Relaxed structures from a DFT study of an adlayer of CH3C on Si-terminated ZrSi2(021) (axes c < a < b)

They can include metastable forms and reference structures, such as a clean host or a free molecule. Learned potentials proposed many of the starting structures, and made any amorphous part.

A slab (C16H24Si36Zr18), relaxed in rev-vdW-DF2 with the first 30 atoms held:
94
Lattice="9.9472 0 0 -3.7619 9.2084 0 0 0 25" pbc="T T F"
Si 2.498 0.55 6
Si 4.559 3.619 6
Si 6.621 6.689 6
Si 7.399 1.712 6.352
Si -0.487 4.781 6.352
Si 1.575 7.851 6.352
Zr 9.669 0.187 7.045
Zr 1.783 3.256 7.045
Zr 3.845 6.326 7.045
Zr 4.782 1.242 7.301
Zr 6.844 4.311 7.301
Zr -1.041 7.381 7.301
Si -0.833 2.787 7.994
Si 1.229 5.856 7.994
Si 3.291 8.926 7.994
Si 2.007 0.879 8.345
Si 4.068 3.949 8.345
Si 6.13 7.018 8.345
Si 5.917 2.707 9.291
Si -1.969 5.777 9.291
Si 0.093 8.846 9.291
Si 8.756 0.8 9.642
Si 0.871 3.869 9.642
Si 2.932 6.939 9.642
Zr 3.141 2.345 10.335
Zr 5.202 5.414 10.335
Zr -2.683 8.484 10.335
Zr 6.14 0.33 10.591
Zr 8.202 3.4 10.591
Zr 0.316 6.469 10.591
Si 0.574 1.964 11.293
Si 2.56 4.962 11.265
Si 4.667 8.024 11.293
Si 5.426 2.986 11.619
Si 7.436 6.113 11.68
Si -0.435 9.199 11.688
Si 7.382 1.695 12.566
Si 1.391 7.999 12.635
Si -0.675 4.971 12.703
Si 0.104 0.034 12.845
Si 4.34 5.952 12.752
Si 2.305 3.025 12.871
Zr 6.634 4.325 13.555
Zr 4.55 1.435 13.723
Zr -1.535 7.589 13.786
Zr -0.256 2.646 13.915
Zr 1.691 5.689 13.935
Zr 3.805 8.371 13.994
C 6.123 8.293 14.453
Si 5.723 6.495 14.75
Si 4.013 4.442 14.77
Si 6.914 1.833 14.859
Si 2.255 1.853 15.014
Si 0.992 8.286 14.989
Si -1.161 4.907 15.12
C 2.987 0.014 15.237
C 6.135 0.293 15.579
C 8.105 2.98 15.59
C 0.551 4.673 15.597
C 7.331 5.943 15.575
C 4.015 6.218 15.579
C 3.656 2.895 15.677
H 0.13 0.827 15.8
C 5.865 9.021 15.763
H 4.776 9.173 15.974
H 6.239 8.468 16.638
C -0.978 9.002 16.783
C 1.048 4.425 17.006
H -1.345 7.983 16.971
C 6.275 0.219 17.122
C 4.171 2.8 17.099
C 8.14 3.008 17.122
H 2.139 4.467 17.052
C 7.131 5.951 17.115
C 3.783 6.405 17.08
H 2.043 0.484 17.227
H 5.213 3.154 17.183
H 2.718 6.524 17.319
H 7.33 0.129 17.43
H 0.764 3.439 17.411
H -0.063 9.121 17.383
H 4.13 1.786 17.508
H 8.675 2.112 17.487
H -1.269 3.869 17.536
H 6.497 5.115 17.451
H 6.645 6.869 17.479
H 4.298 7.295 17.472
H 2.005 8.544 17.535
H 5.878 1.096 17.643
H 7.145 3.005 17.592
H 0.668 5.188 17.715
H 4.149 5.55 17.674
H -1.86 5.875 17.658
H 3.575 3.426 17.789

A slab (C16H24Si36Zr18), relaxed in rev-vdW-DF2 with the first 30 atoms held:
94
Lattice="9.9472 0 0 -3.7619 9.2084 0 0 0 25" pbc="T T F"
Si 2.498 0.55 6
Si 4.559 3.619 6
Si 6.621 6.689 6
Si 7.399 1.712 6.352
Si -0.487 4.781 6.352
Si 1.575 7.851 6.352
Zr 9.669 0.187 7.045
Zr 1.783 3.256 7.045
Zr 3.845 6.326 7.045
Zr 4.782 1.242 7.301
Zr 6.844 4.311 7.301
Zr -1.041 7.381 7.301
Si -0.833 2.787 7.994
Si 1.229 5.856 7.994
Si 3.291 8.926 7.994
Si 2.007 0.879 8.345
Si 4.068 3.949 8.345
Si 6.13 7.018 8.345
Si 5.917 2.707 9.291
Si -1.969 5.777 9.291
Si 0.093 8.846 9.291
Si 8.756 0.8 9.642
Si 0.871 3.869 9.642
Si 2.932 6.939 9.642
Zr 3.141 2.345 10.335
Zr 5.202 5.414 10.335
Zr -2.683 8.484 10.335
Zr 6.14 0.33 10.591
Zr 8.202 3.4 10.591
Zr 0.316 6.469 10.591
Si 0.569 1.972 11.331
Si 2.563 4.962 11.267
Si 4.663 8.018 11.291
Si 5.436 2.979 11.633
Si 7.431 6.113 11.677
Si -0.418 9.198 11.669
Si 7.379 1.69 12.588
Si 1.412 7.989 12.629
Si -0.661 4.987 12.662
Si 4.352 5.937 12.753
Si 0.064 0.044 12.85
Si 2.316 3.021 12.88
Zr 6.686 4.301 13.58
Zr 4.522 1.409 13.728
Zr -1.511 7.655 13.723
Zr 1.708 5.678 13.911
Zr -0.274 2.734 14.019
Zr 3.813 8.353 14.007
C 6.143 8.269 14.447
Si 4.029 4.425 14.768
Si 5.736 6.469 14.751
Si 6.85 1.77 14.899
Si 2.234 1.866 15.031
Si -1.046 5.195 15.014
Si 0.949 8.24 14.982
C 2.942 0.027 15.231
C 0.536 4.533 15.533
C 6.075 0.202 15.578
C 7.279 5.825 15.608
C 4.02 6.207 15.57
C 8.154 2.701 15.668
C 3.655 2.885 15.681
C 5.876 8.95 15.78
H 0.144 0.748 15.858
H 4.784 9.12 15.977
H 6.218 8.348 16.636
C -1.003 8.98 16.772
H -1.417 7.976 16.943
C 1.05 4.412 16.956
H 2.143 4.434 16.976
C 6.241 0.155 17.119
C 4.176 2.779 17.102
C 7.128 5.834 17.147
C 3.799 6.379 17.075
C 8.192 2.897 17.16
H 5.24 3.067 17.174
H 2.064 0.486 17.251
H 2.734 6.458 17.329
H 7.303 0.177 17.415
H -0.069 9.036 17.354
H 4.071 1.776 17.527
H 0.761 3.47 17.452
H -1.241 3.817 17.458
H 6.504 4.994 17.489
H 6.65 6.749 17.528
H 4.287 7.285 17.465
H 2.061 8.438 17.539
H 5.764 0.992 17.639
H 8.782 2.071 17.603
H 0.704 5.242 17.605
H 7.212 2.887 17.663
H 4.203 5.535 17.658
H -1.852 5.753 17.667
H 3.624 3.452 17.783

A slab (C16H24Si36Zr18), relaxed in rev-vdW-DF2 with the first 30 atoms held:
94
Lattice="9.9472 0 0 -3.7619 9.2084 0 0 0 25" pbc="T T F"
Si 2.498 0.55 6
Si 4.559 3.619 6
Si 6.621 6.689 6
Si 7.399 1.712 6.352
Si -0.487 4.781 6.352
Si 1.575 7.851 6.352
Zr 9.669 0.187 7.045
Zr 1.783 3.256 7.045
Zr 3.845 6.326 7.045
Zr 4.782 1.242 7.301
Zr 6.844 4.311 7.301
Zr -1.041 7.381 7.301
Si -0.833 2.787 7.994
Si 1.229 5.856 7.994
Si 3.291 8.926 7.994
Si 2.007 0.879 8.345
Si 4.068 3.949 8.345
Si 6.13 7.018 8.345
Si 5.917 2.707 9.291
Si -1.969 5.777 9.291
Si 0.093 8.846 9.291
Si 8.756 0.8 9.642
Si 0.871 3.869 9.642
Si 2.932 6.939 9.642
Zr 3.141 2.345 10.335
Zr 5.202 5.414 10.335
Zr -2.683 8.484 10.335
Zr 6.14 0.33 10.591
Zr 8.202 3.4 10.591
Zr 0.316 6.469 10.591
Si 0.554 1.941 11.269
Si 2.601 4.972 11.302
Si 4.658 8.003 11.35
Si 5.469 3.03 11.614
Si 7.461 6.076 11.644
Si -0.456 9.2 11.676
Si 7.371 1.734 12.521
Si -0.604 4.914 12.648
Si 1.342 7.968 12.593
Si 2.292 2.988 12.835
Si 4.346 5.953 12.894
Si -3.67 9.168 12.96
Zr 4.575 1.467 13.604
Zr 6.702 4.349 13.636
Zr -1.512 7.47 13.727
Zr -0.249 2.563 13.899
Zr 1.705 5.648 13.994
Zr 3.614 8.512 14.002
C 5.899 8.288 14.612
Si 6.933 1.893 14.827
Si 2.205 1.706 14.947
Si 4.039 4.214 14.855
Si 5.909 6.483 14.891
Si 0.803 8.239 14.869
Si -0.92 4.934 15.091
C -0.78 9.153 15.256
C 8.071 3.174 15.483
C -2.208 6.177 15.537
C 3.684 2.611 15.622
C 2.279 7.491 15.557
C 0.745 4.528 15.651
H 8.235 0.149 15.938
C 5.574 9.05 15.87
H -0.079 0.816 15.958
C 4.87 5.412 15.959
H 5.734 8.473 16.798
C -1.078 9.062 16.78
H 4.716 1.185 16.941
C 4.448 2.252 16.884
H 5.399 2.799 16.91
H -2.079 8.648 16.92
C 8.115 3.09 17.022
C 1.168 4.143 17.05
C 2.563 7.573 17.043
H 2.263 4.08 17.119
C -2.234 6.224 17.077
H 2.678 0.827 17.294
H 8.487 2.1 17.34
H 3.627 7.429 17.271
H -0.371 8.418 17.332
H 0.79 3.161 17.385
H 7.124 3.214 17.486
H -1.171 3.829 17.487
C 4.839 5.305 17.47
H 7.322 5.313 17.535
H -1.211 6.373 17.465
H -2.845 7.048 17.473
H 2.283 8.558 17.467
H 2.014 6.809 17.623
H 3.902 2.507 17.814
H 0.833 4.886 17.8
H 3.828 5.04 17.811
H 5.506 4.531 17.878
H 5.112 6.244 17.971

A slab (C18H27Si36Zr18), relaxed in rev-vdW-DF2 with the first 30 atoms held:
99
Lattice="9.9472 0 0 -3.7619 9.2084 0 0 0 25" pbc="T T F"
Si 2.498 0.55 6
Si 4.559 3.619 6
Si 6.621 6.689 6
Si 7.399 1.712 6.352
Si -0.487 4.781 6.352
Si 1.575 7.851 6.352
Zr 9.669 0.187 7.045
Zr 1.783 3.256 7.045
Zr 3.845 6.326 7.045
Zr 4.782 1.242 7.301
Zr 6.844 4.311 7.301
Zr -1.041 7.381 7.301
Si -0.833 2.787 7.994
Si 1.229 5.856 7.994
Si 3.291 8.926 7.994
Si 2.007 0.879 8.345
Si 4.068 3.949 8.345
Si 6.13 7.018 8.345
Si 5.917 2.707 9.291
Si -1.969 5.777 9.291
Si 0.093 8.846 9.291
Si 8.756 0.8 9.642
Si 0.871 3.869 9.642
Si 2.932 6.939 9.642
Zr 3.141 2.345 10.335
Zr 5.202 5.414 10.335
Zr -2.683 8.484 10.335
Zr 6.14 0.33 10.591
Zr 8.202 3.4 10.591
Zr 0.316 6.469 10.591
Si 0.556 1.941 11.268
Si 2.613 4.986 11.302
Si 4.663 8.044 11.32
Si 5.448 3.023 11.613
Si -2.482 6.136 11.647
Si -0.409 9.194 11.672
Si 7.422 1.669 12.521
Si -0.682 4.939 12.643
Si 1.365 7.991 12.689
Si 2.251 3 12.751
Si 4.286 5.916 12.922
Si -3.633 9.171 12.934
Zr 6.639 4.385 13.537
Zr 4.596 1.499 13.68
Zr -1.424 7.588 13.764
Zr -0.244 2.603 13.896
Zr 1.589 5.571 13.961
Zr 3.788 8.444 14.019
C 6.077 8.255 14.585
Si 6.99 2.005 14.755
Si 2.23 1.891 14.852
Si 4.159 4.51 14.901
Si 1.022 8.464 15.071
C 3.064 0.116 15.186
Si -1.088 5.066 15.199
Si 6.452 6.516 15.161
C 6.166 0.588 15.535
C 7.9 3.383 15.477
C 0.564 4.289 15.506
C 3.617 2.901 15.568
C 1.892 6.992 15.666
H 0.056 0.895 15.828
C 5.747 9.101 15.809
H 8.414 0.114 15.912
C 5.14 5.562 16.01
C -1.857 6.454 16.064
C 2.597 0.204 16.675
H 5.99 8.602 16.765
H -2.052 8.8 16.794
C 0.902 3.946 16.945
H 2.302 1.213 17.025
C 4.169 2.678 16.96
C 7.925 3.283 17.015
C 6.285 0.484 17.073
H 5.154 3.146 17.064
H 1.986 3.858 17.065
C 2.381 6.708 17.056
H 4.29 1.625 17.2
H 2.674 5.659 17.168
H 0.485 2.979 17.277
H 3.279 7.288 17.319
H 8.385 2.341 17.355
H 6.913 3.327 17.434
H -0.419 9.062 17.404
H 3.463 9.207 17.385
H -1.46 4.085 17.5
C 5.302 5.54 17.521
C -1.494 6.687 17.532
H 1.722 9.096 17.533
H 6.267 1.457 17.567
H 0.562 4.701 17.675
H -0.451 7.017 17.664
H 3.531 3.106 17.757
H 6.279 5.154 17.846
H 1.632 6.927 17.84
H 5.259 6.574 17.912
H 4.524 4.975 18.049
H -2.133 7.421 18.046
H -1.595 5.765 18.128

A slab (C18H27Si36Zr18), relaxed in rev-vdW-DF2 with the first 30 atoms held:
99
Lattice="9.9472 0 0 -3.7619 9.2084 0 0 0 25" pbc="T T F"
Si 2.498 0.55 6
Si 4.559 3.619 6
Si 6.621 6.689 6
Si 7.399 1.712 6.352
Si -0.487 4.781 6.352
Si 1.575 7.851 6.352
Zr 9.669 0.187 7.045
Zr 1.783 3.256 7.045
Zr 3.845 6.326 7.045
Zr 4.782 1.242 7.301
Zr 6.844 4.311 7.301
Zr -1.041 7.381 7.301
Si -0.833 2.787 7.994
Si 1.229 5.856 7.994
Si 3.291 8.926 7.994
Si 2.007 0.879 8.345
Si 4.068 3.949 8.345
Si 6.13 7.018 8.345
Si 5.917 2.707 9.291
Si -1.969 5.777 9.291
Si 0.093 8.846 9.291
Si 8.756 0.8 9.642
Si 0.871 3.869 9.642
Si 2.932 6.939 9.642
Zr 3.141 2.345 10.335
Zr 5.202 5.414 10.335
Zr -2.683 8.484 10.335
Zr 6.14 0.33 10.591
Zr 8.202 3.4 10.591
Zr 0.316 6.469 10.591
Si 2.567 4.99 11.231
Si 0.557 1.962 11.294
Si 4.671 8.031 11.297
Si 5.432 3.03 11.646
Si 7.428 6.13 11.733
Si -0.424 9.149 11.66
Si 7.324 1.679 12.57
Si -0.648 4.98 12.677
Si 4.352 5.931 12.743
Si 1.419 7.965 12.675
Si 0.069 0.038 12.844
Si 2.269 3.069 12.772
Zr 4.49 1.431 13.614
Zr 6.766 4.271 13.689
Zr 1.742 5.616 13.938
Zr -1.57 7.567 13.919
Zr -0.297 2.689 13.955
Zr 3.838 8.312 14.005
C 6.158 8.284 14.47
Si 4.033 4.515 14.725
Si 5.75 6.471 14.73
Si 6.821 1.667 14.85
Si 2.226 2.01 14.855
Si 0.856 8.396 14.982
C 2.884 0.239 15.093
Si -0.822 5.253 15.177
C 3.719 2.927 15.542
C 7.844 2.945 15.504
C 7.34 5.821 15.55
C 6.067 0.156 15.636
C 0.529 4.029 15.582
C 4.026 6.269 15.562
C 0.249 6.795 15.607
C 5.832 9.057 15.739
H 0.1 0.864 15.76
H 8.495 0.024 15.894
C 2.597 0.173 16.637
H 6.138 8.538 16.659
C 4.297 2.791 16.938
H -1.834 8.54 16.867
H 2.082 1.063 17.046
H 1.751 2.992 17.048
C 8.047 3.069 16.996
H 5.309 3.221 16.984
C 1.156 3.909 16.965
C 7.013 5.899 17.068
C 3.809 6.394 17.068
C 6.269 0.222 17.175
H 1.844 4.728 17.219
C 0.171 6.728 17.162
H 3.49 0.055 17.264
H 4.371 1.76 17.288
H -1.329 3.962 17.27
H 6.203 5.204 17.331
H 2.773 6.657 17.307
H 8.622 2.211 17.392
H 6.675 6.9 17.383
H 0.039 5.71 17.54
H 4.441 7.172 17.526
H 3.42 8.894 17.47
H 6.373 1.243 17.555
H 7.111 3.121 17.574
H 4.032 5.461 17.611
H 1.088 7.099 17.641
H -0.658 7.301 17.581
H 3.69 3.334 17.687
H -2.089 5.655 17.72
H 1.685 8.973 17.741
H 0.427 3.839 17.791

A slab (C18H27Si36Zr18), relaxed in rev-vdW-DF2 with the first 30 atoms held:
99
Lattice="9.9472 0 0 -3.7619 9.2084 0 0 0 25" pbc="T T F"
Si 2.498 0.55 6
Si 4.559 3.619 6
Si 6.621 6.689 6
Si 7.399 1.712 6.352
Si -0.487 4.781 6.352
Si 1.575 7.851 6.352
Zr 9.669 0.187 7.045
Zr 1.783 3.256 7.045
Zr 3.845 6.326 7.045
Zr 4.782 1.242 7.301
Zr 6.844 4.311 7.301
Zr -1.041 7.381 7.301
Si -0.833 2.787 7.994
Si 1.229 5.856 7.994
Si 3.291 8.926 7.994
Si 2.007 0.879 8.345
Si 4.068 3.949 8.345
Si 6.13 7.018 8.345
Si 5.917 2.707 9.291
Si -1.969 5.777 9.291
Si 0.093 8.846 9.291
Si 8.756 0.8 9.642
Si 0.871 3.869 9.642
Si 2.932 6.939 9.642
Zr 3.141 2.345 10.335
Zr 5.202 5.414 10.335
Zr -2.683 8.484 10.335
Zr 6.14 0.33 10.591
Zr 8.202 3.4 10.591
Zr 0.316 6.469 10.591
Si 0.556 1.935 11.276
Si 2.564 4.984 11.268
Si 4.679 8.036 11.27
Si 5.432 3.039 11.613
Si -2.508 6.146 11.707
Si -0.446 9.183 11.682
Si 7.339 1.722 12.544
Si -0.692 4.914 12.675
Si 1.36 7.979 12.668
Si 2.263 3.018 12.793
Si 4.309 5.987 12.821
Si -3.664 9.206 12.854
Zr 4.52 1.498 13.612
Zr 6.642 4.372 13.61
Zr 3.753 8.491 13.829
Zr -0.288 2.567 13.889
Zr -1.441 7.502 13.917
Zr 1.532 5.56 14.008
C 6.067 8.387 14.533
Si 6.875 1.881 14.83
Si 3.995 4.448 14.769
Si 5.829 6.594 14.789
Si 2.206 1.873 14.88
Si 1.024 8.498 15.022
C 3.004 0.156 15.164
Si -1.054 4.867 15.194
C 7.835 3.22 15.532
C 6.294 0.318 15.612
C 3.596 2.893 15.593
C 0.54 4.038 15.565
C -2.335 6.156 15.59
H 9.258 1.014 15.681
C 0.775 6.864 15.685
C 4.435 5.919 15.822
C 5.932 9.206 15.821
H 0.688 0.143 16.359
H 5.24 8.715 16.527
C 2.889 0.092 16.735
C 4.247 2.766 16.954
H 5.109 3.446 17.037
C 0.972 3.654 16.983
H -1.472 8.433 17.035
C 6.508 0.1 17.123
H 1.018 2.558 17.127
C 7.914 3.156 17.071
C 7.228 6.304 17.073
H 2.414 0.979 17.189
H 4.62 1.762 17.157
H 1.977 4.031 17.209
C 0.58 6.581 17.152
H 3.852 0.001 17.257
H -0.179 5.808 17.331
C 4.159 6.032 17.297
H 6.565 7.164 17.254
H 7.532 0.359 17.427
H 8.593 2.355 17.402
H 2.589 8.251 17.375
H 6.929 2.96 17.519
H -1.659 4.077 17.539
H 6.705 5.424 17.469
H 3.114 5.785 17.525
H 1.493 6.15 17.588
H -1.836 6.464 17.708
H 4.361 7.034 17.707
H 5.848 0.689 17.779
H 3.559 3.019 17.783
H 0.324 4.02 17.79
H 0.315 7.436 17.788
H 4.757 5.325 17.897

A slab (C18H27Si36Zr18), relaxed in rev-vdW-DF2 with the first 30 atoms held:
99
Lattice="9.9472 0 0 -3.7619 9.2084 0 0 0 25" pbc="T T F"
Si 2.498 0.55 6
Si 4.559 3.619 6
Si 6.621 6.689 6
Si 7.399 1.712 6.352
Si -0.487 4.781 6.352
Si 1.575 7.851 6.352
Zr 9.669 0.187 7.045
Zr 1.783 3.256 7.045
Zr 3.845 6.326 7.045
Zr 4.782 1.242 7.301
Zr 6.844 4.311 7.301
Zr -1.041 7.381 7.301
Si -0.833 2.787 7.994
Si 1.229 5.856 7.994
Si 3.291 8.926 7.994
Si 2.007 0.879 8.345
Si 4.068 3.949 8.345
Si 6.13 7.018 8.345
Si 5.917 2.707 9.291
Si -1.969 5.777 9.291
Si 0.093 8.846 9.291
Si 8.756 0.8 9.642
Si 0.871 3.869 9.642
Si 2.932 6.939 9.642
Zr 3.141 2.345 10.335
Zr 5.202 5.414 10.335
Zr -2.683 8.484 10.335
Zr 6.14 0.33 10.591
Zr 8.202 3.4 10.591
Zr 0.316 6.469 10.591
Si 4.643 8.026 11.232
Si 2.629 4.99 11.272
Si 0.512 1.894 11.443
Si -2.444 6.104 11.62
Si -0.426 9.163 11.649
Si 5.388 3.077 11.763
Si -0.563 4.811 12.463
Si 1.381 7.969 12.617
Si 7.237 1.853 12.672
Si 6.27 8.981 12.77
Si 4.454 6.114 12.873
Si 2.082 2.705 13.26
Zr -1.196 7.331 13.634
Zr 4.478 1.3 13.704
Zr 6.743 4.684 13.771
Zr 1.932 5.619 13.907
Zr 3.653 8.571 13.878
Si 4.15 3.966 13.956
Zr -0.422 1.81 14.591
C 1.057 3.586 14.664
Si -0.511 4.741 14.778
Si 6.837 2.302 15.026
Si 6.408 8.218 14.971
Si 2.414 0.338 15.17
C 6.807 6.464 15.236
C 5.233 3.257 15.258
Si 1.055 8.052 15.268
C 2.689 7.248 15.382
C 8.195 3.608 15.493
C -0.016 6.396 15.491
C 7.63 0.81 15.673
C 0.773 0.512 16.019
C 1.82 3.615 15.986
C 3.975 0.248 16.108
H 2.509 2.756 16.062
H 2.453 4.518 16.114
H 4.1 5.803 16.114
C 3.402 6.557 16.519
C 5.064 3.516 16.761
C 6.941 6.345 16.756
H 1.163 3.594 16.87
C 8.479 3.384 17.002
H 5.461 4.499 17.033
C 0.165 6.398 17.033
C 7.502 0.363 17.108
H 4.021 3.485 17.098
H 7.45 5.433 17.076
H 4.033 7.234 17.113
H -0.824 2.499 17.169
H 5.941 6.33 17.22
H -2.492 7.202 17.221
H 2.748 6.045 17.25
H 2.828 8.973 17.257
H 5.6 2.781 17.377
H 0.533 5.442 17.43
H 0.891 7.147 17.396
H 4.569 8.91 17.396
C 0.838 0.631 17.545
H -0.947 4.227 17.471
H -0.776 6.634 17.544
C 4.143 0.67 17.557
H 7.573 3.213 17.601
H 5.165 0.952 17.831
H 3.495 1.518 17.818
H 1.24 1.614 17.842
H 7.479 1.173 17.858
H -0.139 0.534 18.033
H -2.261 9.089 18.006
H 0.095 9.051 18.231
